Relaxed structures from a DFT study of the aqueous cleavage of the Si-N bond of Si(NH2)2F-NHSiH3 (a cluster model of silicon nitride) by water (helped by HF); 3 further explicit waters

They can include metastable forms and fragments. Learned potentials proposed many of the starting structures.

The reactants' complex (2 F, 17 H, 3 N, 4 O and 2 Si atoms, singlet), relaxed in B3LYP-D4 in a continuum of water:
28
pbc="F F F"
N 0.526 -0.873 -2.659
Si -0.077 0.384 -1.729
N 1.178 1.33 -0.838
F -0.646 1.497 -2.751
N -1.173 -0.132 -0.563
Si -2.185 -1.549 -0.547
O -1.213 1.185 2.108
F 2.293 -0.427 0.732
O 0.853 -0.374 2.869
O 1.737 -2.688 -0.478
O -0.042 3.275 0.821
H 0.963 -1.669 -2.188
H 0.881 -0.728 -3.602
H 0.77 2.105 -0.26
H 1.875 1.754 -1.462
H -1.239 0.423 0.303
H -2.716 -1.81 -1.906
H -1.448 -2.76 -0.098
H -3.299 -1.297 0.397
H -1.866 1.273 2.817
H -0.49 0.601 2.464
H 1.699 0.669 -0.172
H 0.586 -1.287 3.051
H 1.424 -0.425 2.046
H 0.922 -3.015 -0.069
H 1.949 -1.849 0.014
H -0.541 2.605 1.351
H -0.72 3.783 0.35

The products' complex (2 F, 17 H, 3 N, 4 O and 2 Si atoms, singlet), relaxed in B3LYP-D4 in a continuum of water:
28
pbc="F F F"
N -0.496 1.454 -1.911
Si 0.001 1.334 -0.052
N 0.68 1.223 1.742
F 1.551 1.151 -0.571
N 0.447 -1.065 -3.161
Si 0.574 -2.39 -2.037
O -0.969 0.03 0.088
F -1.142 -1.42 2.165
O 1.453 -1.641 2.235
O -0.498 2.878 0.293
O -1.546 0.668 3.662
H -1.507 1.559 -2.049
H -0.214 0.57 -2.395
H 1.168 0.329 1.917
H -0.07 1.281 2.451
H -0.199 -1.208 -3.94
H 1.161 -3.629 -2.623
H -0.788 -2.714 -1.554
H 1.443 -1.967 -0.914
H -1.026 -0.534 0.92
H 1.345 1.975 1.942
H -0.044 2.226 -2.41
H 0.457 -1.658 2.221
H 1.718 -1.99 1.37
H -0.95 3.388 -0.394
H 1.331 -0.725 -3.547
H -2.4 1.051 3.415
H -1.478 -0.176 3.136

An intermediate (2 F, 17 H, 3 N, 4 O and 2 Si atoms, singlet), relaxed in B3LYP-D4 in a continuum of water:
28
pbc="F F F"
N -0.33 -1.135 -0.596
Si 0.855 -0.49 0.668
N 0.491 1.285 -0.073
F 1.139 -2.083 1.2
N 0.252 -0.027 2.202
Si 0.099 -1.035 3.609
O -2.873 0.075 -0.147
F 0.089 0.46 -2.746
O -2.243 1.53 -2.377
O 2.73 0.303 -2.714
O 2.413 -0.297 0.105
H -0.313 -2.156 -0.677
H -1.307 -0.848 -0.355
H -0.432 1.651 0.184
H 0.516 1.272 -1.108
H -0.052 0.936 2.338
H -0.81 -2.187 3.389
H -0.477 -0.18 4.679
H 1.401 -1.563 4.085
H -0.158 -0.713 -1.542
H -2.721 0.659 -0.933
H 1.18 1.973 0.247
H -2.828 0.665 0.621
H -1.358 1.122 -2.601
H 2.802 0.109 -1.76
H 1.751 0.374 -2.841
H 2.998 -1.049 0.283
H -2.813 1.349 -3.138

An intermediate (2 F, 17 H, 3 N, 4 O and 2 Si atoms, singlet), relaxed in B3LYP-D4 in a continuum of water:
28
pbc="F F F"
N 0.362 -2.479 1.101
Si 0.397 -0.531 0.835
N -1.505 -0.619 0.427
F -0.069 -0.372 2.472
N 0.243 1.408 0.644
Si 1.793 2.325 0.629
O 2.073 -0.443 1.229
F -2.484 0.115 -2.057
O -0.923 -1.886 -2.741
O -0.944 2.135 -1.872
O 0.731 -0.733 -0.839
H 1.321 -2.827 1.193
H -0.054 -2.991 0.316
H -2.035 -0.04 1.085
H -1.788 -0.311 -0.531
H -0.353 1.778 1.395
H 2.423 2.261 1.96
H 1.423 3.732 0.337
H 2.648 1.812 -0.455
H -0.135 -2.768 1.949
H -0.255 1.648 -0.243
H -1.897 -1.56 0.531
H 2.257 -0.391 2.176
H -1.596 -1.171 -2.595
H -1.49 2.933 -1.819
H -1.592 1.374 -1.994
H 1.677 -0.783 -1.031
H -0.227 -1.616 -2.102

An intermediate (2 F, 17 H, 3 N, 4 O and 2 Si atoms, singlet), relaxed in B3LYP-D4 in a continuum of water:
28
pbc="F F F"
N -0.282 0.392 -2.706
Si -0.464 0.805 -1.066
N -1.598 -0.328 -0.087
F -1.819 1.802 -1.376
N 0.274 2.028 -0.108
Si -0.386 3.576 0.292
O 0.702 -2.895 -1.263
F 1.57 -0.726 1.695
O -0.788 -0.122 2.655
O 1.136 -3.304 1.391
O 0.925 -0.36 -0.638
H 0.5 -0.14 -3.076
H -0.851 0.819 -3.43
H -2.587 -0.099 -0.225
H -1.403 -0.254 0.939
H 1.199 1.841 0.275
H 0.605 4.252 1.169
H -1.67 3.482 1.035
H -0.617 4.445 -0.891
H 1.405 -3.272 -1.813
H -0.786 0.811 2.918
H 1.925 -3.806 1.645
H -1.479 -1.318 -0.332
H 0.149 -0.317 2.387
H 1.355 -2.353 1.584
H 0.898 -3.193 -0.337
H 0.867 -1.301 -0.994
H 1.221 -0.463 0.357

An intermediate (2 F, 17 H, 3 N, 4 O and 2 Si atoms, singlet), relaxed in B3LYP-D4 in a continuum of water:
28
pbc="F F F"
N -0.536 0.954 1.104
Si 0.952 -0.135 0.377
N 1.231 1.111 -0.821
F 2.182 -1.131 -0.298
N 1.72 -0.164 1.929
Si 3.208 -0.948 2.324
O -2.947 -1.308 -0.204
F -0.877 -1.406 -3.572
O -0.235 -1.286 0.024
O -2.779 1.28 -0.985
O -0.738 0.861 -2.746
H -1.242 1.197 0.395
H -1.039 0.456 1.845
H 1.045 2.079 -0.562
H 2.136 1.068 -1.29
H 1.284 0.335 2.703
H 3.163 -2.424 2.151
H 4.366 -0.445 1.539
H 3.477 -0.669 3.76
H -3.017 0.36 -0.704
H -3.334 -1.467 0.67
H -0.218 1.838 1.514
H -1.967 -1.34 -0.065
H 0.116 -2.081 -0.403
H -3.613 1.731 -1.184
H -1.541 1.055 -2.201
H -0.819 -0.452 -3.211
H 0.021 0.932 -2.089

An intermediate (2 F, 17 H, 3 N, 4 O and 2 Si atoms, singlet), relaxed in B3LYP-D4 in a continuum of water:
28
pbc="F F F"
N 0.874 1.418 0.033
Si 0.522 -0.298 0.891
N 0.013 -1.784 2.033
F 1.644 0.142 2.089
N 1.695 -1.227 -0.048
Si 1.383 -2.096 -1.488
O -0.727 0.763 2.065
F -1.53 1.593 -1.42
O -0.355 1.183 -3.723
O -2.568 2.16 0.851
O -0.824 -0.631 -0.091
H 0.091 1.707 -0.581
H 1.04 2.178 0.698
H -0.396 -2.541 1.479
H -0.678 -1.53 2.745
H 0.146 0.365 -3.58
H 0.38 -3.186 -1.338
H 0.904 -1.248 -2.618
H 2.658 -2.726 -1.932
H 1.71 1.349 -0.553
H 2.652 -1.253 0.297
H 0.822 -2.175 2.523
H -0.294 1.343 2.711
H -3.452 1.768 0.916
H -2.263 1.986 -0.088
H -1.475 1.293 1.632
H -1.159 0.108 -0.645
H -0.815 1.34 -2.857

An intermediate (2 F, 17 H, 3 N, 4 O and 2 Si atoms, singlet), relaxed in B3LYP-D4 in a continuum of water:
28
pbc="F F F"
N 0.884 1.12 0.575
Si -0.199 -0.533 0.406
N -1.367 -2.134 0.408
F 0.007 -0.755 2.111
N 1.253 -1.539 0.114
Si 2.261 -2.283 1.273
O -1.637 0.458 0.744
F -0.118 3.481 -1.34
O 1.161 1.369 -2.768
O -2.205 2.636 -0.531
O -0.442 -0.303 -1.301
H 0.545 1.897 0
H 0.904 1.452 1.543
H -1.22 -2.707 1.243
H -1.165 -2.728 -0.399
H 0.64 0.694 -2.269
H 2.924 -1.327 2.207
H 1.572 -3.283 2.14
H 3.346 -3.012 0.555
H 1.854 0.948 0.301
H 1.492 -1.706 -0.861
H -2.364 -1.902 0.375
H -1.824 0.546 1.688
H -2.8 2.392 -1.258
H -1.041 3.119 -1.017
H -2.007 1.774 -0.025
H -1.284 0.121 -1.517
H 0.829 2.207 -2.398
